Relaxed point defects in In2SiTe (I-42d)

Each is one defect in a periodic cell, named by the atoms that it adds and removes. Nearby atoms may have rearranged, and its site needn't be the most stable one. Unless it was free, the lattice is the bulk crystal's, which may come from another functional.

One interstitial Si atom (In24Si13Te12, charge -4), loosely relaxed in r2SCAN+rVV10:
49
Lattice="3.1556 -9.4669 -6.3216 3.1556 9.4669 -6.3216 9.4669 -3.1556 6.3216" pbc="T T T"
Te 9.416 0.047 -9.374
In 4.597 1.985 -8.358
In 4.842 -4.235 -8.005
In 7.474 -1.82 -7.841
In 7.265 4.173 -7.349
Si 9.354 -3.077 -6.451
Te 6.384 -6.223 -6.372
Si 3.196 -3.045 -6.389
Si 9.393 3.213 -6.277
Si 15.686 -3.084 -6.221
Te 12.499 0.121 -6.25
Te 5.89 0.449 -6.186
In 5.219 3.55 -5.458
Si 2.806 4.284 -4.966
In 4.549 -7.823 -4.802
In 10.676 -1.671 -4.786
In 8.201 1.477 -4.793
In 8.191 -4.566 -4.706
In 4.447 -1.561 -4.69
In 14.8 -4.875 -4.56
Si 3.555 5.897 -3.393
Si 3.258 -6.208 -3.295
Te 12.608 -3.302 -3.313
Si 9.27 -0.196 -3.269
Si 9.452 -6.219 -3.173
Te 6.189 -3.228 -3.09
Si 3.167 0.01 -3.126
Si 9.386 6.299 -3.06
Te 6.578 2.968 -2.883
In 10.78 1.326 -1.932
In 7.801 -7.431 -1.617
In 10.969 -4.941 -1.523
In 7.804 -1.377 -1.525
In 1.499 -1.063 -1.537
In 4.772 1.191 -1.484
In 10.901 -11.312 -1.444
In 7.913 4.999 -1.398
Si 12.157 -0.277 -0.566
Te 9.465 -3.088 0.149
Te 3.083 -2.787 0.097
Si 6.39 0.022 0.12
Te 9.642 3.134 0.069
In 11.382 -7.782 1.514
In 7.51 -4.656 1.597
In 7.663 1.654 1.635
In 5.058 -1.476 1.716
In 11.599 -1.288 1.824
Te 9.465 -6.229 3.155
Te 9.331 0.035 3.378

One interstitial Si atom (In24Si13Te12, charge +1, atomic moments summing to 0.4 μB), loosely relaxed in r2SCAN+rVV10:
49
Lattice="3.1556 -9.4669 -6.3216 3.1556 9.4669 -6.3216 9.4669 -3.1556 6.3216" pbc="T T T"
Si 6.284 3.151 -9.462
Si 6.383 -3.146 -9.411
In 4.799 -4.376 -7.82
In 7.922 -1.847 -7.824
In 4.751 1.898 -7.829
Te 6.363 -6.295 -6.289
Si 15.753 -3.157 -6.316
Si 3.18 -3.141 -6.28
Si 9.516 -3.099 -6.271
Te 6.343 0.025 -6.262
Si 9.467 3.144 -6.329
Si 3.199 3.203 -6.265
Te 6.351 6.282 -6.265
In 4.441 -7.821 -4.741
In 8.246 -4.688 -4.707
In 4.456 -1.576 -4.7
In 10.782 -1.567 -4.674
In 8.231 1.598 -4.701
In 4.471 4.744 -4.669
In 14.544 -4.668 -4.565
Te 6.292 -9.469 -3.189
Si 9.496 -6.305 -3.156
Te 6.331 -3.151 -3.128
Te 12.624 -3.13 -3.065
Si 3.212 0.032 -3.14
Si 9.506 0.031 -3.128
Te 6.345 3.144 -3.108
In 11.091 -11.033 -1.577
In 7.877 -7.55 -1.616
In 4.747 -5.053 -1.581
In 7.916 -1.251 -1.578
In 7.875 5.068 -1.555
Si 11.141 5.198 -1.608
In 11.057 -5.064 -1.542
In 1.686 -1.231 -1.535
In 4.773 1.266 -1.534
In 11.074 1.258 -1.526
Te 9.441 -9.394 0.029
Te 9.52 -3.114 0.009
Si 6.351 -0.016 0.027
Te 9.498 3.18 0.077
In 7.597 -4.669 1.453
In 11.386 -7.88 1.603
In 11.41 -1.561 1.607
In 5.043 -1.548 1.602
In 7.588 1.584 1.587
Te 9.498 -6.299 3.185
Si 6.404 -3.14 3.208
Te 9.553 0.097 3.16

One interstitial Si atom (In24Si13Te12, charge -1, atomic moments summing to 0.5 μB), loosely relaxed in r2SCAN+rVV10:
49
Lattice="3.1556 -9.4669 -6.3216 3.1556 9.4669 -6.3216 9.4669 -3.1556 6.3216" pbc="T T T"
Te 9.446 -0.06 -9.541
Si 6.25 3.092 -9.426
Si 5.678 -2.274 -8.719
In 8.185 -2.546 -8.582
In 4.583 -4.414 -7.761
In 4.732 1.854 -7.735
Si 5.235 -0.596 -7.152
Si 9.504 -3.291 -6.498
Te 6.269 -6.329 -6.375
Te 12.589 -0.048 -6.362
Si 3.42 3.387 -6.091
Te 7.286 -0.601 -5.713
In 10.515 -1.517 -4.929
In 8.155 -4.715 -4.823
In 4.292 -1.568 -4.781
In 4.374 -7.894 -4.737
In 14.361 -4.545 -4.665
In 8.41 1.758 -4.616
In 4.67 5.103 -4.502
Te 12.345 -2.98 -3.253
Si 9.417 -6.278 -3.211
Te 6.26 -3.183 -3.186
Si 3.12 0.026 -3.166
Si 9.6 0.069 -3.114
Te 6.389 3.085 -3.134
Te 12.55 3.185 -3.118
In 7.917 -1.239 -1.667
In 11.048 -11.379 -1.621
In 7.902 -7.628 -1.624
In 4.77 -5.094 -1.642
In 11.005 -5.002 -1.628
In 1.567 -1.282 -1.586
In 4.766 1.217 -1.607
In 11.245 1.147 -1.472
In 8.071 4.867 -1.535
Si 6.403 -6.257 -0.052
Te 3.301 -3.102 -0.15
Te 9.565 -3.024 -0.014
Si 6.381 0.02 -0.026
Si 12.605 6.298 -0.004
Si 12.383 -6.375 0.093
Te 9.628 3.069 0.07
In 7.658 -4.631 1.49
In 5.089 -1.546 1.54
In 11.465 -1.418 1.607
In 7.588 1.647 1.551
In 11.213 -7.952 1.7
Si 6.31 -3.178 3.12
Te 9.455 0.054 3.174

One interstitial Si atom (In24Si13Te12, charge -3, atomic moments summing to 0.5 μB), relaxed in r2SCAN+rVV10:
49
Lattice="3.1556 -9.4669 -6.3216 3.1556 9.4669 -6.3216 9.4669 -3.1556 6.3216" pbc="T T T"
Si 6.223 -3.283 -9.608
In 7.837 -1.981 -8.036
In 4.592 -4.242 -7.87
In 4.753 2.245 -7.654
Te 6.187 -0.092 -6.464
Te 6.215 -6.225 -6.382
Si 9.388 -3.153 -6.364
Si 9.375 3.114 -6.373
Si 15.697 -3.1 -6.315
Te 12.525 0.004 -6.341
In 5.811 3.696 -5.279
In 8.269 1.286 -4.966
In 4.369 -7.817 -4.767
In 8.073 -4.667 -4.752
In 4.314 -1.542 -4.761
In 14.496 -4.672 -4.678
In 10.812 -1.743 -4.738
Si 3.518 4.128 -4.213
Si 9.435 -0.198 -3.268
Te 6.25 -9.411 -3.17
Si 3.068 -6.265 -3.206
Si 9.4 -6.251 -3.23
Te 6.188 -3.121 -3.169
Si 3.05 0.054 -3.209
Si 9.375 6.281 -3.166
Te 12.67 -3.105 -3.053
Te 6.895 2.593 -2.712
In 10.788 1.379 -1.777
In 10.945 -11.359 -1.585
In 7.878 -7.508 -1.605
In 10.891 -4.916 -1.601
In 7.817 -1.266 -1.572
In 1.519 -1.159 -1.567
In 4.613 1.235 -1.555
In 4.56 -5.03 -1.5
In 7.841 5.029 -1.544
Si 12.417 -6.221 0.002
Te 3.132 -2.944 -0.003
Si 6.252 0.029 0.014
Si 12.273 0.308 -0.045
Te 9.346 -3.107 0.052
Te 9.47 3.256 0.067
In 7.455 -4.728 1.513
In 7.529 1.651 1.528
In 11.236 -7.845 1.586
In 5.042 -1.506 1.639
In 11.384 -1.263 1.75
Te 9.371 -6.228 3.135
Te 9.296 0.096 3.251

One interstitial In atom (In25Si12Te12, charge +3), relaxed in r2SCAN+rVV10:
49
Lattice="3.1556 -9.4669 -6.3216 3.1556 9.4669 -6.3216 9.4669 -3.1556 6.3216" pbc="T T T"
Si 6.413 -3.26 -9.51
Te 9.415 -0.007 -9.481
In 4.686 1.845 -7.995
In 4.812 -4.477 -7.761
In 7.806 -1.734 -7.819
Si 3.232 -9.427 -6.315
Te 6.328 -6.372 -6.256
Si 9.354 -3.157 -6.341
Si 3.178 -3.132 -6.331
Te 12.614 0.002 -6.309
Te 6.231 0.089 -6.285
Si 3.161 3.228 -6.274
In 10.731 -1.607 -4.813
In 8.28 1.557 -4.752
In 4.768 4.707 -4.763
In 4.382 -7.847 -4.666
In 8.165 -4.741 -4.716
In 14.564 -4.643 -4.726
In 4.448 -1.611 -4.716
Si 9.445 -6.307 -3.154
Te 6.308 -3.174 -3.152
Te 12.583 -3.197 -3.177
Si 9.465 -0.095 -3.187
Si 3.12 -6.232 -3.125
Si 3.195 -0.044 -3.136
Te 6.374 3.058 -3.123
In 11.072 1.288 -1.757
In 7.713 5.189 -1.731
In 7.876 -7.611 -1.597
In 11.037 -5.084 -1.58
In 4.761 -5.047 -1.555
In 1.582 -1.279 -1.582
In 7.89 -1.315 -1.579
In 4.72 1.24 -1.544
In 10.895 -11.489 -1.423
Te 9.419 3.239 -0.123
Si 6.342 -6.32 -0.013
Te 9.479 -3.179 -0.025
Te 3.248 -3.094 -0.034
Si 6.334 -0.021 -0.024
In 11.357 -7.869 1.549
In 7.595 -4.741 1.558
In 11.367 -1.714 1.572
In 5.057 -1.518 1.616
In 7.486 1.604 1.551
In 11.084 1.603 1.579
Te 9.497 -6.271 3.132
Si 6.319 -3.16 3.121
Te 9.404 -0.061 3.213

One interstitial In atom (In25Si12Te12, charge +1), relaxed in r2SCAN+rVV10:
49
Lattice="3.1556 -9.4669 -6.3216 3.1556 9.4669 -6.3216 9.4669 -3.1556 6.3216" pbc="T T T"
Si 6.331 -3.136 -9.505
Si 6.226 3.1 -9.457
In 4.809 -4.397 -7.887
In 7.889 -1.87 -7.919
In 4.647 1.828 -7.883
Si 3.163 -9.454 -6.312
Te 6.314 -6.359 -6.333
Si 9.448 -3.127 -6.324
Te 6.3 -0.006 -6.314
Te 12.613 -0.002 -6.319
Si 9.434 3.129 -6.284
Te 6.323 6.304 -6.295
In 8.169 -4.741 -4.802
In 4.425 -1.62 -4.783
In 4.415 4.742 -4.757
In 4.405 -7.89 -4.709
In 14.506 -4.718 -4.738
In 10.712 -1.564 -4.735
In 8.17 1.558 -4.697
In 10.612 -7.788 -4.581
Te 6.311 -9.455 -3.172
Te 6.169 -3.345 -3.237
Te 12.578 -3.186 -3.173
Te 6.314 3.205 -3.156
Si 9.334 -6.212 -3.07
Si 9.465 -0.002 -3.114
Si 3.362 -0.088 -3.04
In 7.699 -1.45 -1.815
In 11.257 1.463 -1.843
In 11.04 -11.375 -1.571
In 11.048 -5.059 -1.57
In 7.882 5.095 -1.577
In 7.834 -7.611 -1.536
In 4.631 -5.151 -1.517
In 1.649 -1.224 -1.508
In 4.882 1.313 -1.527
Si 12.629 -6.346 -0.032
Te 9.504 -3.175 0.025
Si 6.439 -0.026 0.029
Si 12.55 0.033 -0.015
Te 9.466 3.196 -0.01
In 9.505 -0.009 0.069
In 11.389 -7.928 1.546
In 7.543 -4.692 1.536
In 5.049 -1.557 1.583
In 11.574 -1.652 1.757
Te 9.61 -6.13 3.015
Si 6.312 -3.139 3.155
Te 9.509 0.01 3.247

Te in place of one In atom (In23Si12Te13, charge +1), relaxed in r2SCAN+rVV10:
48
Lattice="3.1556 -9.4669 -6.3216 3.1556 9.4669 -6.3216 9.4669 -3.1556 6.3216" pbc="T T T"
Si 6.312 -3.102 -9.556
Si 6.273 3.066 -9.553
Te 9.523 -0.37 -9.218
In 4.554 -4.242 -8.108
In 4.742 1.736 -7.915
In 7.828 -2.13 -7.734
Te 6.341 -5.977 -6.646
Si 3.234 3.153 -6.376
Si 3.173 -9.298 -6.288
Te 6.331 -0.061 -6.293
Te 12.598 -0.047 -6.256
Si 9.472 3.136 -6.335
Si 9.513 -3.273 -6.209
Te 4.722 -7.82 -4.76
In 4.441 4.76 -4.778
In 8.169 -4.803 -4.663
In 14.524 -4.576 -4.681
In 4.394 -1.575 -4.738
In 10.66 -1.568 -4.686
In 8.169 1.614 -4.729
Te 6.283 -3.155 -3.173
Si 3.145 0.03 -3.177
Te 6.324 3.226 -3.153
Si 9.387 -6.437 -3.127
Te 12.523 -3.197 -3.125
Si 9.424 0.047 -3.132
In 11.056 -11.24 -1.615
In 7.827 -7.73 -1.551
In 4.753 -5.089 -1.632
In 7.803 -1.211 -1.577
In 4.707 1.344 -1.625
In 11.088 1.266 -1.6
In 10.865 -5.054 -1.539
In 1.635 -1.208 -1.511
In 7.952 5.047 -1.532
Si 12.556 -6.252 -0.028
Te 3.208 -3.171 -0.022
Te 9.409 -3.087 -0.009
Si 6.237 0.075 0.005
Te 9.582 3.193 0.024
In 11.357 -7.906 1.515
In 11.384 -1.567 1.521
In 7.595 1.639 1.523
In 7.638 -4.781 1.576
In 5.119 -1.608 1.611
Te 9.455 0.027 3.063
Te 9.548 -6.293 3.2
Si 6.396 -3.208 3.181

Te in place of one In atom (In23Si12Te13, charge +2, atomic moments summing to 0.5 μB), relaxed in r2SCAN+rVV10:
48
Lattice="3.1556 -9.4669 -6.3216 3.1556 9.4669 -6.3216 9.4669 -3.1556 6.3216" pbc="T T T"
Si 6.334 -3.17 -9.517
Si 6.277 3.071 -9.548
Te 9.535 -0.306 -9.248
In 4.529 -4.273 -8.073
In 4.748 1.733 -7.904
In 7.814 -2.071 -7.749
Te 6.31 -6.041 -6.585
Si 3.235 3.149 -6.375
Si 3.152 -9.369 -6.283
Si 9.547 -3.227 -6.255
Te 6.328 -0.053 -6.275
Te 12.599 -0.024 -6.285
Si 9.472 3.144 -6.324
Te 4.65 -7.863 -4.766
In 4.462 4.729 -4.776
In 8.136 -4.731 -4.702
In 4.376 -1.563 -4.734
In 10.684 -1.563 -4.675
In 8.187 1.603 -4.727
In 14.504 -4.643 -4.629
Si 9.41 -6.371 -3.175
Te 6.262 -3.143 -3.168
Si 3.125 0.037 -3.168
Te 12.54 -3.193 -3.117
Si 9.434 0.041 -3.126
Te 6.336 3.209 -3.146
In 11.059 -11.235 -1.603
In 7.852 -7.65 -1.571
In 4.758 -5.087 -1.626
In 7.814 -1.222 -1.583
In 4.721 1.321 -1.635
In 11.093 1.262 -1.597
In 7.965 5.033 -1.552
In 10.863 -5.025 -1.541
In 1.637 -1.248 -1.518
Si 12.544 -6.236 -0.026
Te 3.207 -3.18 -0.008
Te 9.405 -3.084 -0.004
Si 6.247 0.067 0
Te 9.583 3.189 0.02
In 11.348 -7.904 1.498
In 11.378 -1.565 1.518
In 7.594 1.646 1.503
In 7.643 -4.775 1.579
In 5.135 -1.621 1.599
Te 9.444 0.033 3.064
Te 9.547 -6.307 3.196
Si 6.409 -3.204 3.187

Si in place of one Te atom (In24Si13Te11, charge -2), relaxed in r2SCAN+rVV10:
48
Lattice="3.1556 -9.4669 -6.3216 3.1556 9.4669 -6.3216 9.4669 -3.1556 6.3216" pbc="T T T"
Si 6.323 -0.005 -12.621
Te 9.456 -0.01 -9.473
Si 6.384 -3.132 -9.436
Si 6.248 3.129 -9.432
In 4.731 -4.378 -7.899
In 7.702 -1.689 -7.71
In 4.92 1.69 -7.707
Si 9.418 -3.119 -6.381
Si 3.211 3.135 -6.38
Te 6.311 -6.314 -6.323
Si 3.195 -3.102 -6.271
Si 6.313 -0.001 -6.337
Si 9.435 3.095 -6.281
Te 6.32 6.296 -6.325
In 4.631 -1.383 -4.937
In 7.996 1.379 -4.939
In 4.416 -7.864 -4.707
In 14.518 -4.751 -4.697
In 8.214 -4.703 -4.746
In 10.708 -1.608 -4.736
In 4.396 4.717 -4.727
Si 9.466 -6.311 -3.166
Te 6.294 -3.149 -3.183
Si 3.185 -0.059 -3.22
Si 9.444 0.054 -3.228
Te 6.325 3.139 -3.188
Te 12.631 -3.14 -3.145
In 11.05 -11.365 -1.569
In 7.873 -7.573 -1.582
In 4.768 -5.085 -1.605
In 11.08 -5.067 -1.589
In 7.914 -1.273 -1.627
In 1.601 -1.249 -1.58
In 11.057 1.227 -1.609
In 4.722 1.261 -1.625
In 7.852 5.048 -1.595
Te 9.475 -9.466 0.005
Te 9.472 -3.16 -0.005
Si 6.316 -0.009 -0.037
Te 9.473 3.155 -0.01
In 11.395 -7.874 1.592
In 7.562 -4.751 1.559
In 5.035 -1.564 1.576
In 11.399 -1.559 1.574
In 7.568 1.576 1.559
Te 9.465 -6.296 3.164
Si 6.312 -3.158 3.154
Te 9.462 0.005 3.159

In in place of one Te atom (In25Si12Te11, charge +3), relaxed in r2SCAN+rVV10:
48
Lattice="3.1556 -9.4669 -6.3216 3.1556 9.4669 -6.3216 9.4669 -3.1556 6.3216" pbc="T T T"
Si 6.236 -3.131 -9.478
In 8.155 -2.077 -8.136
In 4.623 2.071 -8.054
In 4.791 -4.582 -7.885
In 5.205 -1.052 -7.367
Si 3.236 -3.147 -6.386
Te 6.369 -6.342 -6.289
Si 9.492 -3.16 -6.277
Si 3.138 3.144 -6.277
In 10.699 -1.41 -4.862
In 4.43 -7.9 -4.782
In 14.482 -4.715 -4.825
In 4.445 4.769 -4.774
In 8.195 -4.725 -4.708
In 8.358 1.803 -4.499
In 4.216 -1.786 -4.412
Te 6.311 -9.43 -3.177
Si 3.219 -6.279 -3.217
Si 9.475 -6.314 -3.162
Te 12.565 -3.105 -3.237
Si 9.449 6.311 -3.166
Te 6.324 -3.178 -3.102
Si 9.446 -0.026 -3.121
Si 3.125 0.08 -3.118
Te 6.258 3.198 -3.119
In 7.903 -7.569 -1.572
In 11.027 -5.022 -1.594
In 1.576 -1.303 -1.575
In 11.062 1.283 -1.596
In 7.925 5.034 -1.556
In 4.698 -5.041 -1.527
In 7.887 -1.29 -1.53
In 4.776 1.244 -1.543
Te 9.509 -9.449 -0.064
Si 6.308 -6.313 -0.014
Te 9.473 -3.176 -0.001
Te 3.16 -3.138 0.015
Si 0.018 0.007 -0.034
Si 6.339 -0.004 0.027
Te 9.472 3.131 -0.011
In 11.318 -7.867 1.568
In 7.567 -4.708 1.572
In 5.053 -1.562 1.592
In 11.289 -1.592 1.574
In 7.589 1.594 1.582
Te 9.462 -6.298 3.138
Te 9.46 0.001 3.15
In 7.907 -1.918 4.698

In in place of one Te atom (In25Si12Te11, charge -3), relaxed in r2SCAN+rVV10:
48
Lattice="3.1556 -9.4669 -6.3216 3.1556 9.4669 -6.3216 9.4669 -3.1556 6.3216" pbc="T T T"
Si 6.387 -3.201 -9.471
Si 6.199 3.175 -9.461
In 4.704 -4.387 -7.92
In 7.758 -1.792 -7.787
In 4.811 1.733 -7.806
Te 6.265 -6.35 -6.351
Si 9.428 -3.19 -6.409
In 6.297 -0.01 -6.367
Si 15.732 -3.169 -6.264
Te 12.575 -0.032 -6.335
Si 9.462 3.128 -6.272
Te 6.303 6.282 -6.324
In 4.538 -1.48 -4.898
In 8.042 1.454 -4.888
In 8.176 -4.744 -4.786
In 10.636 -1.628 -4.766
In 4.389 4.657 -4.754
In 4.37 -7.866 -4.687
In 14.496 -4.774 -4.658
Te 6.307 -9.493 -3.199
Si 9.427 -6.343 -3.196
Te 6.277 -3.203 -3.179
Te 12.559 -3.147 -3.208
Si 3.119 -0.112 -3.203
Si 9.468 0.075 -3.231
Te 6.317 3.153 -3.152
Te 12.602 3.167 -3.161
In 7.905 -1.268 -1.689
In 4.693 1.23 -1.658
In 11.02 -11.376 -1.567
In 7.84 -7.587 -1.593
In 4.752 -5.115 -1.6
In 11.045 -5.074 -1.646
In 11.036 1.237 -1.585
In 7.881 5.021 -1.592
In 1.541 -1.254 -1.537
Te 9.486 -3.138 -0.051
Si 6.306 -0.03 -0.081
Si 12.637 -0.02 -0.082
Si 12.589 -6.286 -0.003
Te 9.464 3.137 0.012
In 11.345 -7.877 1.534
In 7.599 -4.712 1.528
In 5.034 -1.57 1.547
In 7.541 1.546 1.538
In 11.407 -1.58 1.562
Si 6.307 -3.165 3.133
Te 9.437 -0.026 3.144

In in place of one Si atom (In25Si11Te12, charge -1), loosely relaxed in r2SCAN+rVV10:
48
Lattice="3.1556 -9.4669 -6.3216 3.1556 9.4669 -6.3216 9.4669 -3.1556 6.3216" pbc="T T T"
Si 6.287 -3.206 -9.435
Te 9.52 -0.004 -9.411
In 4.747 -4.486 -7.858
In 7.904 -1.914 -7.917
In 4.747 1.912 -7.904
Te 6.352 0.009 -6.361
In 3.159 -9.458 -6.326
Te 6.382 -6.309 -6.286
Si 3.165 -3.178 -6.322
Si 9.496 -3.139 -6.322
Te 6.299 6.283 -6.327
In 4.47 -1.57 -4.807
In 14.43 -4.792 -4.656
In 8.232 -4.705 -4.732
In 10.748 -1.555 -4.744
In 8.2 1.587 -4.732
In 4.402 4.739 -4.739
In 4.513 -7.842 -4.643
Si 9.468 -6.313 -3.158
Te 6.306 -3.154 -3.165
Si 3.197 -0.024 -3.233
Si 9.457 -0.005 -3.157
Te 6.302 3.164 -3.164
Si 3.191 -6.268 -3.12
Te 12.573 -3.138 -3.095
In 10.988 -11.273 -1.674
In 1.623 -1.342 -1.686
In 11.047 -5.062 -1.566
In 7.878 -1.275 -1.576
In 4.723 1.255 -1.61
In 11.038 1.274 -1.588
In 7.902 5.05 -1.588
In 7.898 -7.559 -1.549
In 4.739 -5.022 -1.532
Te 9.453 -9.425 0.003
Si 6.317 -6.301 0.014
Te 9.458 -3.166 -0.001
Si 6.28 -0.014 -0.015
Si 12.618 0.007 -0.011
Te 9.421 3.125 -0.012
In 4.983 -1.586 1.544
In 7.544 1.578 1.549
In 11.365 -7.909 1.587
In 7.559 -4.715 1.588
In 11.356 -1.582 1.564
Te 9.445 -6.354 3.094
Si 6.262 -3.128 3.114
Te 9.465 0.049 3.089

Te in place of one Si atom (In64Si31Te33, charge +2), relaxed in r2SCAN+rVV10:
128
Lattice="12.6226 12.6226 0 -12.6226 12.6226 0 0 12.6226 12.6433" pbc="T T T"
Si 0.003 6.345 0.004
Te -3.143 9.459 0.004
Si -6.273 12.62 0
Te 9.457 15.798 0.035
Si -6.303 18.932 -0.001
Te 3.17 22.054 0.02
Te -0.004 25.232 0.004
In -1.261 4.788 1.582
In -5.036 7.891 1.566
In 1.284 7.911 1.585
In -7.531 11.039 1.562
In -1.26 11.05 1.577
In 5.027 11.041 1.588
In -5.022 14.205 1.587
In 1.271 14.201 1.568
In 7.525 14.204 1.561
In -1.278 17.335 1.585
In -7.555 17.378 1.609
In 5.04 17.357 1.566
In -5.056 20.498 1.603
In 1.261 20.459 1.573
In -11.144 14.393 1.779
In -1.484 23.474 1.786
Te 3.149 6.306 3.164
Si -6.303 9.454 3.158
Si 0.002 9.473 3.158
Si 6.305 9.469 3.161
Te -3.147 12.615 3.16
Te 3.147 12.619 3.158
Te 9.422 12.646 3.181
Si -6.294 15.777 3.163
Si 0.01 15.772 3.154
Si 6.306 15.79 3.159
Si 12.559 15.828 3.212
Te -3.146 18.929 3.159
Te 3.163 18.931 3.154
Te 9.455 18.926 3.162
Si 0.063 22.034 3.208
Te 3.193 25.212 3.173
In -1.569 8.194 4.729
In -4.722 10.733 4.723
In 1.589 10.726 4.729
In -1.573 14.512 4.727
In 4.729 14.504 4.728
In -4.723 17.048 4.741
In 1.582 17.045 4.724
In 7.888 17.041 4.74
In -7.883 20.815 4.747
In 4.741 20.819 4.742
In -7.856 14.524 4.764
In -11.036 17.067 4.763
In -1.577 20.79 4.771
In -4.756 23.329 4.767
In 1.587 23.368 4.785
In -1.579 27.112 4.796
Si -3.158 9.451 6.304
Si 3.16 9.472 6.318
Te -6.304 12.602 6.309
Te 0.013 12.615 6.307
Te 6.325 12.632 6.314
Si -9.464 15.774 6.32
Si -3.145 15.776 6.314
Si 3.165 15.796 6.306
Si 9.453 15.785 6.335
Te -6.299 18.925 6.319
Te 0.024 18.92 6.327
Te 6.319 18.925 6.318
Si -3.15 22.087 6.328
Si 3.172 22.083 6.331
Te 0.007 25.234 6.335
Te -0.004 31.552 6.329
In -1.865 11.037 7.849
In -4.436 14.199 7.869
In 1.876 14.212 7.851
In -8.185 17.351 7.892
In -1.904 17.386 7.876
In 4.426 17.364 7.898
In -10.706 20.486 7.876
In -4.429 20.515 7.903
In 1.889 20.522 7.916
In 8.202 20.509 7.896
In -8.173 23.671 7.875
In -1.889 23.66 7.913
In 4.429 23.672 7.906
In -4.42 26.822 7.917
In 1.895 26.831 7.909
In -1.879 29.972 7.911
Si 3.212 12.694 9.434
Si 9.425 25.179 9.432
Te -6.301 15.76 9.473
Te 0.031 15.812 9.465
Te 6.311 15.782 9.48
Si -9.46 18.919 9.474
Si -3.15 18.945 9.481
Si 3.172 18.942 9.482
Si 9.462 18.929 9.476
Te -6.317 22.094 9.481
Te 0.004 22.088 9.486
Te 6.314 22.074 9.476
Si -3.146 25.246 9.484
Si 3.155 25.243 9.477
Te -0.002 28.387 9.481
Te -0.021 34.663 9.465
In -1.766 14.102 10.864
In -10.853 23.773 10.861
In -4.747 17.678 11.035
In -7.87 20.181 11.033
In 4.723 26.52 11.046
In 1.589 17.715 11.081
In -1.577 20.215 11.056
In 4.742 20.203 11.071
In -4.71 23.962 11.058
In 1.586 23.978 11.065
In 7.84 23.979 11.06
In -7.83 26.507 11.066
In -1.569 26.505 11.064
In -4.723 30.281 11.072
In 1.591 30.267 11.051
In -1.574 32.767 11.073
Si -6.309 18.933 12.639
Te 3.169 22.082 12.637
Te 9.45 22.067 12.613
Si 0.006 25.243 12.64
Si 6.275 25.242 12.638
Te -9.428 28.408 12.615
Te -3.147 28.387 12.637
Te 3.166 28.392 12.638
Si 0.004 31.513 12.641
